Relaxed structures from a DFT study of these cases:
- an inhibitor layer of benzenethiol (bound by PhSH → C6H5* + S* + ½ H2) on bare Ru(0001)
- a full inhibitor layer of benzenethiol (bound by PhSH → C6H5* + S* + ½ H2) on bare Ru(0001)

They can include metastable forms and reference structures, such as a clean host or a free molecule. Learned potentials proposed many of the starting structures, and made any amorphous part.

A slab (C24H20Ru100S4), relaxed in r2SCAN+rVV10 with the first 50 atoms held:
148
Lattice="13.485 0 0 -6.7425 11.6784 0 0 0 25" pbc="T T F"
Ru 0 1.557 6
Ru 2.697 1.557 6
Ru 5.394 1.557 6
Ru 8.091 1.557 6
Ru 10.788 1.557 6
Ru -1.349 3.893 6
Ru 1.348 3.893 6
Ru 4.045 3.893 6
Ru 6.742 3.893 6
Ru 9.439 3.893 6
Ru -2.697 6.229 6
Ru 0 6.229 6
Ru 2.697 6.229 6
Ru 5.394 6.229 6
Ru 8.091 6.229 6
Ru -4.046 8.564 6
Ru -1.349 8.564 6
Ru 1.348 8.564 6
Ru 4.045 8.564 6
Ru 6.742 8.564 6
Ru -5.394 10.9 6
Ru -2.697 10.9 6
Ru 0 10.9 6
Ru 2.697 10.9 6
Ru 5.394 10.9 6
Ru 1.348 0.779 8.126
Ru 4.045 0.779 8.126
Ru 6.742 0.779 8.126
Ru 9.439 0.779 8.126
Ru 12.136 0.779 8.126
Ru 0 3.114 8.126
Ru 2.697 3.114 8.126
Ru 5.394 3.114 8.126
Ru 8.091 3.114 8.126
Ru 10.788 3.114 8.126
Ru -1.349 5.45 8.126
Ru 1.348 5.45 8.126
Ru 4.045 5.45 8.126
Ru 6.742 5.45 8.126
Ru 9.439 5.45 8.126
Ru -2.697 7.786 8.126
Ru 0 7.786 8.126
Ru 2.697 7.786 8.126
Ru 5.394 7.786 8.126
Ru 8.091 7.786 8.126
Ru -4.046 10.121 8.126
Ru -1.349 10.121 8.126
Ru 1.348 10.121 8.126
Ru 4.045 10.121 8.126
Ru 6.742 10.121 8.126
Ru 2.682 1.563 10.242
Ru 5.393 1.551 10.231
Ru 8.071 1.559 10.24
Ru 10.81 1.555 10.24
Ru -1.351 3.89 10.247
Ru 4.045 3.889 10.249
Ru 9.424 3.886 10.228
Ru -2.689 6.223 10.235
Ru 0.002 6.231 10.227
Ru 2.697 6.235 10.238
Ru 8.094 6.23 10.223
Ru -4.046 8.565 10.235
Ru -1.346 8.567 10.219
Ru -0.005 10.897 10.218
Ru 2.704 10.903 10.233
Ru 5.402 10.908 10.239
Ru 0.02 1.536 10.256
Ru 1.371 3.898 10.258
Ru 6.759 3.886 10.257
Ru 5.396 6.238 10.256
Ru 1.354 8.56 10.252
Ru 4.046 8.569 10.259
Ru 6.733 8.572 10.25
Ru -5.408 10.918 10.25
Ru -2.712 10.909 10.255
Ru 4.044 0.815 12.296
Ru 6.706 0.763 12.321
Ru 9.431 0.771 12.276
Ru 0.016 3.121 12.259
Ru 5.426 3.134 12.31
Ru 10.824 3.181 12.339
Ru -1.304 5.448 12.299
Ru 4.075 5.414 12.32
Ru 6.712 5.439 12.312
Ru 1.363 5.467 12.309
Ru 9.44 5.494 12.305
Ru 8.113 7.743 12.286
Ru -2.734 7.791 12.314
Ru -0.011 7.773 12.318
Ru 2.714 7.79 12.335
Ru 5.407 7.8 12.335
Ru -4.044 10.11 12.285
Ru -1.366 10.092 12.302
Ru 1.325 10.126 12.289
Ru 4.038 10.092 12.334
Ru 6.764 10.168 12.327
Ru 12.116 0.757 12.367
Ru 2.678 3.13 12.363
Ru 8.125 3.098 12.388
Ru 1.311 0.751 12.585
C 10.971 1.468 13.941
C 4.088 8.924 14.048
S -0.071 10.836 14.047
C 2.401 1.701 14.059
S 5.437 4.653 14.069
S 0.008 6.204 14.067
S 9.41 7.01 14.068
H -3.861 10.125 14.168
C -5.82 11.234 14.275
H 3.933 0.155 14.42
C 9.693 0.907 14.385
C 11.249 2.819 14.402
H 0.897 3.252 14.449
H 1.943 8.901 14.508
H 6.249 8.954 14.455
C 3.598 1.173 14.648
C 8.611 1.821 14.605
C 1.923 2.924 14.625
C 8.803 3.223 14.571
C 10.165 3.71 14.561
C 2.893 8.392 14.647
C 5.317 8.419 14.604
H -1.239 3.118 14.713
C -4.86 10.273 14.667
H 2.892 11.578 14.782
H 10.36 4.713 14.918
H 12.676 0.593 15.031
H 7.666 1.436 14.967
H 8.032 3.871 14.975
C 6.679 11.522 15.253
C 2.942 7.402 15.638
C 5.332 7.432 15.598
C 4.262 1.826 15.676
C 2.607 3.565 15.674
C -4.895 9.61 15.894
H 6.291 7.111 15.989
H 5.159 1.378 16.088
H 2.184 4.475 16.086
C 4.151 6.905 16.1
H 2.007 7.06 16.067
H -4.122 8.891 16.134
C 3.766 3.023 16.195
C 6.641 10.881 16.479
C 7.59 9.914 16.804
H 4.177 6.144 16.87
H 4.28 3.513 17.013
H 5.863 11.141 17.189
H 7.562 9.417 17.766

A slab (C12H10Ru100S2), relaxed in r2SCAN+rVV10 with the first 50 atoms held:
124
Lattice="13.485 0 0 -6.7425 11.6784 0 0 0 25" pbc="T T F"
Ru 0 1.557 6
Ru 2.697 1.557 6
Ru 5.394 1.557 6
Ru 8.091 1.557 6
Ru 10.788 1.557 6
Ru -1.349 3.893 6
Ru 1.348 3.893 6
Ru 4.045 3.893 6
Ru 6.742 3.893 6
Ru 9.439 3.893 6
Ru -2.697 6.229 6
Ru 0 6.229 6
Ru 2.697 6.229 6
Ru 5.394 6.229 6
Ru 8.091 6.229 6
Ru -4.046 8.564 6
Ru -1.349 8.564 6
Ru 1.348 8.564 6
Ru 4.045 8.564 6
Ru 6.742 8.564 6
Ru -5.394 10.9 6
Ru -2.697 10.9 6
Ru 0 10.9 6
Ru 2.697 10.9 6
Ru 5.394 10.9 6
Ru 1.348 0.779 8.126
Ru 4.045 0.779 8.126
Ru 6.742 0.779 8.126
Ru 9.439 0.779 8.126
Ru 12.136 0.779 8.126
Ru 0 3.114 8.126
Ru 2.697 3.114 8.126
Ru 5.394 3.114 8.126
Ru 8.091 3.114 8.126
Ru 10.788 3.114 8.126
Ru -1.349 5.45 8.126
Ru 1.348 5.45 8.126
Ru 4.045 5.45 8.126
Ru 6.742 5.45 8.126
Ru 9.439 5.45 8.126
Ru -2.697 7.786 8.126
Ru 0 7.786 8.126
Ru 2.697 7.786 8.126
Ru 5.394 7.786 8.126
Ru 8.091 7.786 8.126
Ru -4.046 10.121 8.126
Ru -1.349 10.121 8.126
Ru 1.348 10.121 8.126
Ru 4.045 10.121 8.126
Ru 6.742 10.121 8.126
Ru 10.786 1.545 10.228
Ru -0.008 1.565 10.24
Ru 2.694 1.561 10.226
Ru 5.399 1.573 10.239
Ru 6.739 3.899 10.244
Ru 9.43 3.891 10.246
Ru -2.708 6.226 10.245
Ru 0.017 6.231 10.234
Ru 2.695 6.235 10.249
Ru -4.049 8.559 10.232
Ru -1.337 8.572 10.235
Ru -0.002 10.894 10.244
Ru 5.399 10.898 10.242
Ru 8.098 1.556 10.256
Ru -1.353 3.899 10.255
Ru 1.358 3.889 10.251
Ru 4.048 3.888 10.254
Ru 5.395 6.229 10.256
Ru 8.084 6.228 10.255
Ru 1.349 8.562 10.251
Ru 4.042 8.56 10.254
Ru 6.736 8.57 10.262
Ru -5.384 10.894 10.25
Ru -2.705 10.894 10.257
Ru 2.695 10.901 10.256
Ru 6.769 0.726 12.284
Ru 1.276 0.785 12.341
Ru 4.088 0.782 12.315
Ru 12.127 0.753 12.313
Ru 0.004 3.118 12.276
Ru 5.406 3.126 12.338
Ru 8.098 3.128 12.333
Ru 10.78 3.093 12.316
Ru -1.326 5.415 12.316
Ru 1.389 5.447 12.294
Ru 4.004 5.492 12.293
Ru 2.713 7.788 12.301
Ru 5.385 7.779 12.306
Ru 8.045 7.831 12.293
Ru -2.733 7.858 12.347
Ru -1.31 10.131 12.29
Ru 1.357 10.145 12.298
Ru 4.043 10.073 12.295
Ru 6.708 10.098 12.294
Ru 9.382 0.748 12.365
Ru 2.699 3.109 12.364
Ru 9.451 5.443 12.379
Ru 6.754 5.516 12.361
Ru 0.009 7.771 12.356
Ru -4.075 10.146 12.376
S 10.788 1.525 14.043
S 6.769 3.94 14.044
C -2.925 6.096 13.991
C -4.1 11.409 14.019
C 1.379 0.348 14.413
C 3.845 0.467 14.417
C -1.686 5.439 14.412
C -3.067 7.486 14.41
C 1.313 1.772 14.501
C 2.52 2.573 14.53
C -0.513 6.241 14.54
C -0.569 7.675 14.5
C -1.889 8.283 14.496
C 3.769 1.878 14.593
H -6.2 11.418 14.744
H 0.38 2.231 14.828
H -1.702 4.424 14.79
H -4.021 7.87 14.758
H -1.981 9.31 14.843
H -2.023 11.62 14.788
H 0.41 5.776 14.883
H 4.636 2.411 14.963
H 2.468 3.559 14.982
H 0.242 8.228 14.964
